Relaxed surfaces of Fr2O (R-3m)

Miller indices refer to the conventional cell with roughly a = 4.3 Å, c = 19.1 Å. A slab's termination, or an adsorbate's site, needn't be the most stable one. Unless it was free, the lattice is the bulk crystal's, which may come from another functional.

A (0001) slab (4 Fr and 2 O atoms), relaxed in r2SCAN+rVV10:
6
Lattice="4.1627 0 0 -2.0813 3.605 0 0 0 26.8119" pbc="T T F"
Fr 0 0 8.344
O 0 2.403 9.954
Fr 2.081 1.202 11.558
Fr 0 2.403 15.253
O 2.081 1.202 16.858
Fr 0 0 18.468

A (1 0 -1 10) slab (18 Fr and 9 O atoms), relaxed in r2SCAN+rVV10:
27
Lattice="4.1627 0 0 0 13.8618 0 0 0 32.6543" pbc="T T F"
Fr 0 7.463 8.5
O 2.081 5.674 9.556
Fr 0 3.868 9.719
Fr 2.081 10.761 10.129
O 0 8.963 10.981
Fr 0 0.078 11.874
Fr 2.081 7.161 11.925
O 2.081 12.121 12.7
Fr 0 10.297 13.532
Fr 2.081 3.245 13.691
O 0 1.397 14.44
Fr 2.081 13.419 15.264
Fr 0 6.338 15.597
O 2.081 4.486 16.327
Fr 0 2.635 17.057
Fr 2.081 9.415 17.391
O 0 7.576 18.215
Fr 2.081 5.728 18.964
Fr 0 12.538 19.122
O 2.081 10.714 19.955
Fr 2.081 1.812 20.729
Fr 0 8.895 20.78
O 0 0.01 21.673
Fr 2.081 12.074 22.525
Fr 0 5.105 22.935
O 2.081 3.299 23.098
Fr 0 1.51 24.155

A (0001) slab (6 Fr and 3 O atoms), relaxed in r2SCAN+rVV10 with the first 3 atoms held:
9
Lattice="4.1627 0 0 -2.0813 3.605 0 0 0 33.7221" pbc="T T F"
Fr 0 2.403 15.26
O 2.081 1.202 16.861
Fr 0 0 18.462
Fr 0 0 8.344
O 0 2.403 9.954
Fr 2.081 1.202 11.558
Fr 2.081 1.202 22.164
O 0 0 23.768
Fr 0 2.403 25.378
